Relaxed structures from a DFT study of interstitial H in amorphous In-Ga oxide (In:Ga = 3:1)

They can include metastable forms and reference structures, such as a clean host or a free molecule. Learned potentials proposed many of the starting structures, and made any amorphous part.

A periodic cell (Ga18HIn54O108, charge -1), relaxed in r2SCAN:
181
Lattice="13.3473 0 0 0 13.3473 0 0 0 13.3473" pbc="T T T"
O 8.473 3.147 0.014
In 10.146 4.385 0.016
In 5.854 9.827 0.024
In 8.488 12.088 0.141
In 7.977 6.957 0.215
O 10.237 0.216 0.338
O 3.627 4.811 0.317
Ga 5.509 5.112 0.525
O 7.322 0.531 0.622
O 4.332 0.592 0.738
In 3.765 2.663 0.833
O 1.851 1.594 0.932
O 5.805 3.334 0.912
In 10.401 9.752 0.902
In 0.275 10.934 0.881
In 1.849 5.787 1.153
O 9.467 5.995 1.249
In 3.072 9.039 1.3
O 6.927 11.057 1.284
O 13.318 6.832 1.369
O 11.561 3.878 1.473
O 6.338 6.419 1.52
In 0.064 2.552 1.601
In 2.614 13.066 1.637
O 8.893 8.585 1.763
In 7.456 2.327 1.888
O 9.567 11.548 1.928
O 3.28 11.093 2.017
O 5.075 9.208 2.053
O 3.084 7.104 2.238
O 1.238 9.43 2.243
O 11.975 10.059 2.205
Ga 10.396 13.294 2.259
O 11.828 1.292 2.451
O 1.007 4.398 2.499
O 0.77 12.246 2.514
Ga 9.56 7.116 2.74
O 9.082 1.121 2.91
O 3.628 3.008 2.931
In 12.427 5.34 2.857
In 8.081 10.323 2.94
O 8.476 3.816 3.029
In 12.962 8.28 2.984
In 5.139 11.226 3.028
In 5.673 7.487 3.164
In 10.365 2.761 3.293
O 11.276 7.077 3.272
O 3.941 13.239 3.438
O 0.976 1.878 3.488
O 6.327 1.66 3.58
Ga 4.518 1.637 3.695
In 1.855 10.841 3.784
O 11.352 12.477 3.772
In 13.146 0.285 3.91
O 6.899 11.798 3.911
O 6.851 9.016 4.009
Ga 11.435 10.685 3.99
Ga 7.656 5.102 4.061
O 5.864 5.536 4.138
O 8.36 6.817 4.057
O 11.807 3.888 4.215
In 2.441 7.088 4.199
In 2.005 3.46 4.284
O 0.398 6.656 4.287
O 9.72 9.996 4.338
O 12.872 9.707 4.65
O 3.855 10.908 4.763
In 7.204 0.255 4.864
O 4.32 7.729 4.899
O 2.047 9.069 5.056
O 1.506 12.505 5.136
O 2.806 5.257 5.164
O 3.805 1.719 5.458
O 10.136 2.166 5.61
In 3.596 12.882 5.643
O 8.323 4.684 5.715
In 7.561 8.245 5.756
Ga 3.976 9.372 5.788
O 12.527 0.849 5.875
In 4.764 5.74 5.939
Ga 9.348 10.981 5.856
O 8.793 12.717 5.896
O 0.734 3.642 6.11
Ga 8.641 3 6.235
In 12.024 3.116 6.176
Ga 0.567 9.248 6.173
In 0.363 5.79 6.283
O 5.602 12.915 6.267
O 7.228 1.813 6.385
O 11.06 11.318 6.37
O 5.726 9.571 6.528
In 10.657 0.199 6.606
O 11.686 5.372 6.617
O 6.336 6.96 6.831
In 5.073 2.347 6.966
O 8.287 9.986 6.957
In 0.544 12.786 6.966
O 0.409 7.726 7.143
O 5.852 4.324 7.164
O 8.986 7.193 7.207
O 0.408 10.641 7.334
In 6.473 11.354 7.382
Ga 10.705 6.552 7.547
O 3.286 9.315 7.538
In 7.685 5.479 7.61
O 2.708 12.405 7.819
O 3.511 3.438 7.914
O 3.924 6.454 7.855
O 8.661 3.513 8.038
O 1.122 1.173 8.078
O 11.237 8.295 8.141
In 1.48 3.278 8.22
In 5.17 8.314 8.219
In 11.851 10.68 8.223
O 11.846 2.695 8.287
O 0.976 5.325 8.261
O 12.165 12.796 8.251
O 9.646 0.819 8.385
In 7.678 1.473 8.567
In 8.996 8.855 8.701
Ga 3.245 10.781 8.66
O 5.656 1.554 8.785
Ga 2.374 6.351 8.866
O 7.407 12.56 8.939
In 4.839 4.77 9.037
O 5.076 10.976 8.952
O 10.288 5.583 9.147
In 13.048 7.934 9.211
O 7.015 8.71 9.235
Ga 2.465 0.313 9.261
In 10.299 3.451 9.444
O 10.058 10.697 9.395
In 12.708 1.086 9.463
H 2.882 1.899 9.537
O 6.904 5.742 9.573
O 1.624 7.705 9.807
In 9.534 12.66 9.82
O 3.053 5.149 10.097
O 12.691 9.937 10.11
O 4.538 7.83 10.203
O 0.511 2.724 10.347
O 2.459 10.41 10.261
In 5.789 12.388 10.338
O 8.493 2.661 10.455
O 0.994 13.191 10.459
O 3.838 13.234 10.485
In 4.557 1.926 10.603
O 9.654 8.148 10.555
O 5.476 3.749 10.739
O 11.185 0.384 10.783
Ga 10.441 6.505 10.755
In 6.473 7.478 10.834
O 12.277 6.846 10.905
In 7.434 4.378 11.159
In 10.87 9.74 11.248
In 2.843 8.526 11.273
In 0.828 11.184 11.294
O 11.153 3.739 11.501
O 8.454 12.907 11.524
O 6.14 0.959 11.592
Ga 12.866 3.218 11.82
In 2.389 4.568 11.862
O 9.195 5.678 11.887
O 3.077 2.495 12.064
In 1.609 0.924 12.246
In 8.242 1.473 12.189
O 5.79 11.68 12.312
O 6.475 5.779 12.387
Ga 11.653 0.073 12.538
O 1.875 6.707 12.526
O 7.165 8.503 12.485
O 9.521 10.544 12.571
O 12.386 11.681 12.61
In 13.282 7.587 12.678
O 1.049 9.479 12.686
O 12.885 1.522 12.789
O 11.518 8.624 12.927
O 4.025 9.009 12.858
O 0.652 4.126 12.965
O 1.673 12.305 13.107
Ga 5.726 13.34 13.149

A periodic cell (Ga18HIn54O108, charge -1), relaxed in HSE06:
181
Lattice="13.3473 0 0 0 13.3473 0 0 0 13.3473" pbc="T T T"
In 10.137 4.367 0.007
In 5.857 9.83 0.013
O 8.512 3.094 0.073
In 8.542 12.111 0.149
In 7.957 6.934 0.211
O 3.626 4.801 0.325
O 10.301 0.177 0.352
Ga 5.513 5.097 0.527
O 7.32 0.52 0.625
O 4.34 0.594 0.759
In 3.773 2.657 0.854
O 5.808 3.329 0.939
In 10.403 9.746 0.874
In 0.304 10.946 0.885
O 1.857 1.595 0.954
In 1.854 5.81 1.139
O 9.44 5.979 1.235
O 7.005 11.016 1.216
In 3.089 9.049 1.322
O 13.334 6.843 1.357
O 11.572 3.888 1.457
O 6.306 6.439 1.502
In 0.071 2.554 1.602
In 2.633 13.064 1.65
O 8.919 8.58 1.753
In 7.473 2.305 1.911
O 9.598 11.533 1.933
O 3.288 11.092 2.042
O 5.091 9.226 2.062
O 3.059 7.122 2.244
O 1.25 9.444 2.248
O 11.99 10.04 2.159
Ga 10.436 13.297 2.253
O 11.862 1.307 2.455
O 1.009 4.413 2.472
O 0.795 12.251 2.524
Ga 9.572 7.106 2.719
In 12.431 5.335 2.84
O 9.131 1.141 2.869
In 8.087 10.32 2.914
O 3.631 2.979 2.955
In 12.977 8.276 2.968
O 8.473 3.803 3.054
In 5.118 11.213 3.064
O 11.297 7.068 3.22
In 5.684 7.502 3.164
In 10.375 2.769 3.278
O 0.962 1.915 3.507
O 3.935 13.228 3.46
O 6.338 1.615 3.59
Ga 4.529 1.617 3.72
O 11.4 12.47 3.739
In 1.857 10.848 3.793
O 6.89 11.801 3.842
In 13.165 0.299 3.911
Ga 11.426 10.677 3.906
O 6.891 8.995 4.006
Ga 7.678 5.109 4.072
O 5.895 5.58 4.143
O 8.417 6.802 4.069
O 11.788 3.904 4.21
In 2.434 7.093 4.205
In 1.991 3.503 4.254
O 0.403 6.649 4.294
O 9.724 10.027 4.327
O 12.829 9.691 4.627
O 3.841 10.897 4.781
In 7.155 0.21 4.903
O 4.306 7.742 4.888
O 2.845 5.255 5.123
O 2.019 9.075 5.058
O 1.517 12.508 5.148
O 3.871 1.664 5.497
O 10.133 2.173 5.629
O 8.289 4.662 5.735
In 3.606 12.864 5.668
In 7.564 8.238 5.762
Ga 3.962 9.366 5.804
Ga 9.354 10.992 5.849
O 8.804 12.729 5.846
O 12.516 0.843 5.866
In 4.769 5.76 5.924
O 0.716 3.672 6.098
In 12.015 3.117 6.166
Ga 0.52 9.254 6.153
Ga 8.628 2.983 6.251
In 0.317 5.808 6.294
O 5.616 12.818 6.272
O 7.213 1.797 6.401
O 11.024 11.359 6.432
O 5.717 9.552 6.54
In 10.649 0.209 6.617
O 11.664 5.37 6.631
O 6.332 6.962 6.823
O 8.289 9.982 6.94
In 5.071 2.373 6.995
In 0.54 12.798 6.959
O 0.372 7.74 7.139
O 5.821 4.343 7.162
O 8.97 7.182 7.22
O 0.372 10.65 7.307
In 6.47 11.303 7.432
O 3.287 9.315 7.549
In 7.662 5.473 7.602
Ga 10.688 6.546 7.566
O 2.7 12.401 7.831
O 3.499 3.432 7.939
O 3.918 6.459 7.858
O 1.127 1.181 8.071
O 8.636 3.5 8.052
In 1.472 3.285 8.199
O 0.999 5.33 8.237
In 5.163 8.303 8.22
O 11.22 8.277 8.16
In 11.849 10.725 8.245
O 11.788 2.666 8.269
O 12.196 12.818 8.256
O 9.609 0.764 8.392
In 7.668 1.444 8.563
In 8.997 8.855 8.69
Ga 3.234 10.778 8.671
O 5.66 1.554 8.787
Ga 2.368 6.363 8.876
In 4.81 4.779 9.03
O 5.059 10.96 8.975
O 7.38 12.534 8.976
O 10.283 5.569 9.157
In 13.045 7.964 9.209
O 7.015 8.714 9.218
Ga 2.452 0.321 9.266
In 10.286 3.454 9.449
O 10.05 10.698 9.401
In 12.71 1.1 9.46
H 2.86 1.915 9.561
O 6.88 5.768 9.556
O 1.617 7.718 9.81
In 9.525 12.649 9.857
O 3.06 5.184 10.12
O 12.677 9.95 10.105
O 4.543 7.859 10.21
O 0.476 2.761 10.287
O 2.44 10.409 10.268
In 5.757 12.376 10.351
O 8.48 2.687 10.473
O 9.633 8.134 10.542
O 1.007 13.21 10.483
O 3.842 13.243 10.464
In 4.552 1.926 10.599
O 5.478 3.743 10.697
O 11.206 0.358 10.773
Ga 10.439 6.502 10.755
In 6.472 7.497 10.82
O 12.27 6.875 10.896
In 7.421 4.408 11.102
In 10.86 9.701 11.225
In 2.842 8.534 11.28
In 0.831 11.195 11.306
O 11.157 3.735 11.499
O 6.113 0.958 11.609
O 8.466 12.948 11.551
Ga 12.877 3.226 11.796
In 2.408 4.561 11.869
O 9.195 5.66 11.878
O 3.083 2.486 12.077
In 8.169 1.502 12.188
In 1.627 0.913 12.275
O 5.742 11.679 12.314
O 6.481 5.753 12.385
Ga 11.684 0.074 12.525
O 1.871 6.716 12.526
O 7.146 8.477 12.486
O 9.579 10.585 12.547
O 12.454 11.708 12.621
In 13.284 7.6 12.672
O 1.037 9.488 12.682
O 12.914 1.531 12.761
O 0.667 4.13 12.929
O 11.508 8.61 12.906
O 4.014 9.027 12.873
O 1.717 12.309 13.126
Ga 5.725 13.326 13.166

A periodic cell (Ga18HIn54O108, charge -1), relaxed in r2SCAN:
181
Lattice="13.3473 0 0 0 13.3473 0 0 0 13.3473" pbc="T T T"
In 10.13 4.414 0.049
In 8.471 12.1 0.158
O 3.611 4.819 0.294
In 7.917 6.996 0.346
O 10.208 0.186 0.369
Ga 5.495 5.122 0.529
O 7.303 0.553 0.635
O 4.346 0.609 0.836
In 3.757 2.67 0.847
O 1.852 1.636 0.851
In 10.354 9.737 0.904
In 0.235 10.962 0.901
O 5.782 3.349 0.956
In 1.832 5.779 1.104
In 2.99 9.079 1.206
O 9.399 5.963 1.328
O 13.317 6.833 1.334
O 6.89 11.073 1.259
O 11.531 3.853 1.473
In 0.021 2.473 1.598
O 6.289 6.392 1.61
In 2.557 13.119 1.623
O 8.864 8.561 1.802
In 7.386 2.287 1.944
O 9.523 11.522 1.95
O 4.999 9.242 2.01
O 3.222 11.131 1.96
O 3.054 7.133 2.196
O 11.945 10.048 2.189
O 1.224 9.43 2.298
Ga 10.364 13.28 2.286
O 0.959 4.378 2.439
O 11.788 1.281 2.515
O 0.739 12.256 2.518
In 12.39 5.322 2.83
Ga 9.524 7.094 2.807
O 9.058 1.138 2.876
In 8.011 10.304 2.944
O 3.635 2.976 2.988
O 8.398 3.802 3.039
In 12.932 8.274 2.96
In 5.073 11.269 2.98
O 11.26 7.065 3.246
In 5.513 7.508 3.161
In 10.319 2.76 3.301
O 1.01 1.811 3.426
O 3.877 13.221 3.487
O 6.299 1.601 3.65
Ga 4.488 1.602 3.8
In 1.852 10.85 3.784
O 11.326 12.45 3.789
In 13.124 0.274 3.935
O 6.834 11.781 3.889
Ga 7.537 5.084 4.043
O 6.822 8.934 3.99
Ga 11.394 10.654 3.97
In 1.946 3.505 4.159
O 11.738 3.908 4.222
O 5.758 5.545 4.19
O 0.358 6.651 4.241
O 8.38 6.739 4.156
In 2.397 7.141 4.164
O 9.683 9.969 4.317
O 12.793 9.649 4.662
O 3.839 10.865 4.747
O 4.269 7.717 4.936
In 7.087 0.178 4.984
O 2.708 5.308 5.107
O 2.005 9.077 5.092
O 1.48 12.474 5.155
O 3.921 1.58 5.617
O 10.092 2.148 5.601
O 8.021 4.571 5.733
In 7.511 8.149 5.747
In 3.612 12.796 5.707
Ga 3.953 9.357 5.812
Ga 9.327 10.953 5.833
O 12.5 0.841 5.883
O 0.661 3.593 5.913
O 8.786 12.693 5.865
In 4.677 5.639 6.008
Ga 8.575 2.942 6.211
In 11.962 3.098 6.201
In 0.321 5.752 6.198
Ga 0.498 9.203 6.167
O 11.026 11.285 6.396
O 5.612 12.739 6.362
O 7.167 1.772 6.477
O 5.72 9.507 6.545
In 10.644 0.153 6.594
O 11.658 5.337 6.616
H 3.317 3.725 6.809
O 6.296 6.868 6.89
O 8.29 9.912 6.909
In 0.528 12.742 6.98
O 0.39 7.66 7.144
In 5.002 2.293 7.25
O 8.965 7.113 7.225
O 0.387 10.575 7.358
In 6.505 11.227 7.511
O 5.647 4.3 7.552
Ga 10.7 6.512 7.574
O 3.313 9.306 7.588
In 1.795 3.176 7.74
In 7.662 5.393 7.654
O 3.851 6.458 7.843
O 2.692 12.364 7.809
O 1.069 1.178 8.042
O 8.73 3.5 8.005
O 0.998 5.101 8.104
In 5.164 8.272 8.213
O 11.219 8.267 8.153
O 12.169 12.778 8.249
O 11.854 2.68 8.325
In 11.845 10.689 8.252
O 9.699 0.75 8.398
In 7.789 1.468 8.594
In 9.032 8.841 8.632
Ga 3.229 10.774 8.709
O 3.334 2.119 8.777
Ga 2.283 6.183 8.77
O 5.816 1.373 8.94
O 5.032 11.034 9.047
O 7.468 12.459 8.984
Ga 2.498 0.395 9.145
O 10.341 5.571 9.186
In 13.077 7.983 9.202
O 7.011 8.844 9.17
In 5.016 5.283 9.413
O 10.065 10.66 9.415
In 12.726 1.066 9.475
In 10.331 3.453 9.48
O 7.153 5.824 9.684
O 1.653 7.561 9.757
In 9.53 12.62 9.87
O 3.015 4.936 9.96
O 12.698 9.916 10.142
O 4.748 7.471 10.212
O 2.465 10.253 10.288
In 5.745 12.58 10.297
O 1.023 13.101 10.355
O 3.732 0.075 10.508
O 8.533 2.662 10.451
In 4.584 2.086 10.584
O 9.526 8.126 10.55
O 0.556 2.44 10.657
O 11.195 0.344 10.813
O 5.575 3.865 10.809
Ga 10.445 6.533 10.767
In 6.819 7.616 10.825
O 12.272 6.923 10.886
In 2.943 8.328 11.191
In 7.545 4.386 11.326
In 10.842 9.707 11.253
In 0.888 11.17 11.325
O 11.151 3.734 11.54
O 8.42 12.927 11.548
O 6.098 1.039 11.648
In 2.335 4.525 11.806
Ga 12.813 3.142 11.95
O 9.253 5.731 11.945
O 3.117 2.539 12.045
In 1.59 0.968 12.122
In 8.209 1.489 12.198
O 5.698 11.747 12.271
O 1.885 6.71 12.448
O 6.521 5.837 12.459
Ga 11.631 0.036 12.576
O 7.197 8.579 12.572
O 9.516 10.562 12.566
O 12.366 11.647 12.62
In 13.275 7.62 12.674
O 4.02 8.969 12.784
O 1.044 9.491 12.808
O 11.448 8.572 12.926
O 12.8 1.491 12.966
O 0.621 4.193 12.954
O 1.636 12.361 13.075
Ga 5.689 0.024 13.167
O 8.394 3.245 13.263
In 5.787 9.897 13.327

A periodic cell (Ga18HIn54O108, charge -1), relaxed in HSE06:
181
Lattice="13.3473 0 0 0 13.3473 0 0 0 13.3473" pbc="T T T"
In 10.11 4.413 0.043
In 8.508 12.113 0.166
O 3.601 4.806 0.308
In 7.881 6.99 0.35
O 10.25 0.156 0.387
Ga 5.489 5.109 0.544
O 7.305 0.556 0.633
O 4.353 0.609 0.845
O 1.854 1.64 0.868
In 3.755 2.661 0.867
In 10.348 9.726 0.886
In 0.246 10.97 0.905
O 5.773 3.344 0.993
In 1.821 5.795 1.091
In 3.001 9.081 1.227
O 6.944 11.043 1.212
O 9.359 5.959 1.314
O 13.322 6.844 1.324
O 11.522 3.867 1.46
In 0.018 2.468 1.61
O 6.244 6.42 1.598
In 2.57 13.11 1.609
O 8.873 8.557 1.795
In 7.378 2.266 1.97
O 5.009 9.253 2.023
O 3.226 11.127 1.972
O 9.541 11.51 1.956
O 3.015 7.146 2.198
O 11.951 10.028 2.155
O 1.227 9.444 2.302
Ga 10.387 13.283 2.288
O 0.95 4.389 2.421
O 11.799 1.296 2.532
O 0.758 12.262 2.516
O 9.084 1.156 2.845
In 12.387 5.316 2.823
Ga 9.527 7.088 2.789
In 8.012 10.309 2.929
O 3.628 2.944 3.01
O 8.384 3.788 3.049
In 12.944 8.267 2.95
In 5.051 11.259 3.006
O 11.27 7.058 3.197
In 5.532 7.525 3.177
In 10.318 2.768 3.293
O 0.984 1.843 3.445
O 3.864 13.205 3.498
O 6.299 1.558 3.662
Ga 4.488 1.575 3.818
In 1.852 10.858 3.786
O 6.82 11.789 3.839
O 11.365 12.438 3.759
In 13.135 0.28 3.937
Ga 11.384 10.643 3.905
O 6.858 8.923 3.996
In 1.937 3.534 4.138
Ga 7.555 5.087 4.056
O 11.706 3.928 4.22
O 5.785 5.579 4.198
O 0.36 6.645 4.25
O 8.413 6.729 4.16
In 2.392 7.143 4.168
O 9.683 9.994 4.312
O 12.753 9.629 4.645
O 3.826 10.854 4.758
O 4.258 7.729 4.924
In 7.062 0.142 5.011
O 2.744 5.306 5.074
O 1.982 9.079 5.089
O 1.485 12.471 5.163
O 3.977 1.525 5.646
O 10.094 2.156 5.618
O 8.007 4.556 5.744
In 3.62 12.773 5.726
In 7.52 8.145 5.756
Ga 3.946 9.351 5.823
Ga 9.336 10.959 5.835
O 8.801 12.699 5.815
O 12.489 0.833 5.877
O 0.642 3.619 5.892
In 4.684 5.651 5.997
Ga 0.463 9.206 6.149
Ga 8.57 2.932 6.223
In 11.955 3.103 6.196
In 0.293 5.766 6.211
O 5.623 12.663 6.364
O 7.171 1.756 6.488
O 10.999 11.318 6.454
In 10.637 0.16 6.602
O 11.653 5.332 6.636
O 5.716 9.492 6.556
H 3.316 3.679 6.738
O 6.3 6.866 6.882
O 8.296 9.908 6.902
In 0.527 12.751 6.973
O 0.362 7.671 7.142
O 8.958 7.102 7.237
In 5.011 2.299 7.263
O 0.356 10.583 7.332
O 5.627 4.307 7.538
In 7.65 5.391 7.649
Ga 10.693 6.509 7.591
O 3.321 9.304 7.595
In 6.501 11.188 7.552
In 1.812 3.166 7.684
O 3.861 6.448 7.848
O 2.69 12.358 7.815
O 1.078 1.188 8.032
O 8.72 3.503 8.013
O 1.049 5.091 8.073
In 5.163 8.258 8.21
O 11.211 8.251 8.168
O 11.82 2.662 8.324
In 11.85 10.73 8.277
O 12.202 12.799 8.256
O 9.665 0.701 8.396
In 7.793 1.479 8.603
In 9.043 8.844 8.626
Ga 3.222 10.767 8.719
O 3.335 2.137 8.777
Ga 2.291 6.186 8.782
O 5.831 1.39 8.937
O 7.444 12.429 9.021
Ga 2.5 0.406 9.139
O 5.021 11.013 9.066
O 10.348 5.565 9.198
In 13.078 8.007 9.203
O 7.02 8.833 9.152
In 5.015 5.273 9.408
O 10.066 10.666 9.422
In 12.733 1.076 9.477
In 10.331 3.464 9.489
O 7.132 5.828 9.678
O 1.651 7.568 9.752
In 9.517 12.612 9.893
O 3.031 4.975 9.997
O 12.689 9.928 10.137
O 4.747 7.49 10.208
O 2.447 10.248 10.293
In 5.728 12.561 10.307
O 8.533 2.671 10.449
O 1.047 13.118 10.367
O 3.758 0.078 10.469
O 9.527 8.126 10.538
In 4.585 2.079 10.581
O 0.537 2.429 10.673
O 11.21 0.33 10.807
O 5.59 3.849 10.779
Ga 10.451 6.539 10.768
In 6.81 7.622 10.804
O 12.273 6.951 10.884
In 2.943 8.33 11.197
In 10.839 9.689 11.24
In 7.546 4.397 11.317
In 0.901 11.19 11.341
O 11.152 3.738 11.544
O 8.444 12.956 11.575
O 6.084 1.028 11.653
In 2.356 4.516 11.819
O 9.256 5.725 11.931
O 3.123 2.527 12.049
Ga 12.811 3.156 11.959
In 1.572 0.987 12.138
In 8.157 1.507 12.187
O 5.675 11.747 12.275
O 6.517 5.808 12.472
O 1.886 6.733 12.453
Ga 11.646 0.042 12.57
O 7.167 8.553 12.56
O 9.554 10.586 12.556
O 12.419 11.679 12.626
In 13.277 7.642 12.674
O 4.002 8.998 12.796
O 1.024 9.514 12.81
O 0.636 4.212 12.929
O 11.445 8.574 12.912
O 12.803 1.509 12.979
O 1.663 12.384 13.076
Ga 5.693 0.015 13.175
O 8.384 3.25 13.24
In 5.787 9.899 13.321

A periodic cell (Ga18HIn54O108, charge -1), relaxed in r2SCAN:
181
Lattice="13.3473 0 0 0 13.3473 0 0 0 13.3473" pbc="T T T"
In 10.185 4.432 0.005
In 8.556 12.18 0.134
O 3.643 4.918 0.229
In 7.969 7.132 0.256
O 10.286 0.256 0.389
Ga 5.515 5.272 0.426
O 7.324 0.627 0.623
In 3.836 2.746 0.736
O 1.888 1.63 0.845
O 5.845 3.505 0.835
In 10.476 9.837 0.841
O 4.359 0.687 0.939
In 0.382 11.097 0.947
O 7.04 11.075 1.145
In 1.94 5.864 1.166
O 9.389 6.01 1.231
In 3.025 9.249 1.217
O 0.055 6.877 1.339
In 0.108 2.568 1.518
O 11.56 3.905 1.468
O 6.269 6.594 1.471
O 8.958 8.614 1.719
In 7.465 2.474 1.77
O 9.613 11.567 1.915
O 4.991 9.446 2.013
In 2.632 0.218 2.224
O 3.13 7.254 2.22
O 12.032 10.1 2.17
O 3.276 11.473 2.209
O 1.314 9.57 2.327
Ga 10.465 13.296 2.279
O 11.875 1.358 2.492
O 1.046 4.407 2.461
O 0.784 12.395 2.564
Ga 9.574 7.122 2.72
O 3.637 3.096 2.785
In 12.484 5.368 2.831
In 12.993 8.332 2.925
In 8.076 10.318 2.854
O 9.107 1.095 2.962
O 8.545 3.877 2.953
In 5.48 7.596 3.089
In 5.125 11.355 3.126
O 11.308 7.089 3.174
In 10.409 2.808 3.275
O 1.22 1.764 3.413
O 6.486 1.888 3.554
O 6.96 11.915 3.749
O 11.397 12.49 3.768
O 4.056 0.351 3.861
Ga 4.721 2.118 3.879
O 6.853 8.991 3.922
In 1.901 10.973 3.867
In 13.157 0.357 3.973
Ga 7.574 5.107 3.962
O 5.786 5.595 4.048
Ga 11.447 10.689 3.959
O 8.44 6.747 4.095
O 11.934 3.863 4.174
O 0.407 6.735 4.218
In 2.444 7.238 4.203
O 9.729 9.99 4.238
In 2.083 3.504 4.257
In 7.608 0.374 4.501
O 12.84 9.669 4.639
O 4.312 7.843 4.867
O 3.915 11.07 4.911
O 2.066 9.191 5.112
O 2.616 5.416 5.215
O 1.498 12.573 5.184
O 4.127 3.124 5.374
O 10.129 2.206 5.531
O 7.877 4.481 5.655
In 7.484 8.097 5.667
Ga 3.996 9.449 5.812
Ga 9.358 10.932 5.776
O 8.921 12.698 5.754
O 12.506 0.873 5.902
In 4.715 5.331 5.886
In 3.756 13.019 5.921
Ga 8.558 2.896 6.14
O 0.783 3.545 6.106
Ga 0.519 9.206 6.145
In 12.03 3.097 6.156
In 0.447 5.728 6.177
O 11.069 11.23 6.339
O 7.269 1.582 6.352
O 5.898 12.44 6.415
O 11.736 5.319 6.525
O 5.769 9.416 6.54
In 10.677 0.146 6.613
O 6.268 6.735 6.761
O 8.367 9.829 6.833
H 6.256 13.246 6.811
In 0.539 12.674 6.996
O 0.438 7.658 7.101
In 4.687 2.172 7.218
O 8.968 7.01 7.161
O 0.377 10.537 7.376
Ga 10.726 6.434 7.498
O 5.557 4.148 7.598
In 7.624 5.321 7.594
O 3.372 9.302 7.598
O 3.831 6.32 7.766
In 6.617 10.921 7.762
O 8.716 3.464 7.928
O 2.617 12.305 7.953
O 0.982 1.072 8.103
In 5.111 8.083 8.084
O 11.229 8.188 8.111
O 0.877 5.228 8.222
In 11.811 10.626 8.216
O 12.115 12.72 8.227
O 11.936 2.67 8.297
In 1.187 3.179 8.338
O 9.688 0.772 8.414
In 7.731 1.461 8.514
In 9.063 8.729 8.543
O 3.142 2.294 8.775
Ga 2.303 6.197 8.782
Ga 3.239 10.729 8.767
O 5.735 1.306 8.916
O 6.994 8.876 9.029
O 7.465 12.453 9.007
O 10.379 5.496 9.114
O 5.014 11.091 9.146
Ga 2.404 0.399 9.181
In 13.104 7.931 9.156
In 10.332 3.379 9.427
In 4.99 5.226 9.382
O 10.014 10.607 9.355
In 12.654 0.94 9.527
O 7.123 5.853 9.597
O 1.689 7.596 9.745
In 9.488 12.58 9.866
O 2.985 4.934 9.98
O 4.72 7.461 10.145
O 12.662 9.869 10.122
O 0.489 2.644 10.348
O 2.451 10.232 10.332
In 5.703 12.674 10.321
O 8.477 2.696 10.381
In 4.521 2.172 10.537
O 9.489 8.043 10.479
O 0.95 13.132 10.461
O 3.614 0.202 10.576
Ga 10.478 6.475 10.684
In 6.768 7.665 10.741
O 11.148 0.26 10.827
O 5.587 3.892 10.841
O 12.286 6.895 10.849
In 2.919 8.34 11.243
In 10.789 9.618 11.183
In 7.573 4.46 11.254
In 0.839 11.108 11.341
O 11.152 3.639 11.492
O 8.369 12.969 11.536
O 6 1.098 11.681
Ga 12.855 3.094 11.837
In 2.281 4.576 11.834
O 9.305 5.68 11.867
O 3.07 2.577 12.033
In 8.106 1.541 12.112
In 1.832 0.736 12.244
O 5.599 11.83 12.29
O 6.579 5.948 12.36
O 1.86 6.68 12.442
O 7.217 8.682 12.445
O 9.615 10.654 12.497
Ga 11.689 0.024 12.579
In 13.262 7.619 12.668
O 12.399 11.645 12.711
O 12.932 1.443 12.802
O 4.061 8.956 12.817
O 1.07 9.424 12.82
O 11.395 8.508 12.879
O 0.572 4.113 12.957
O 1.756 12.148 13.019
Ga 5.667 0.068 13.238
O 8.455 3.244 13.237
In 5.813 9.976 13.285
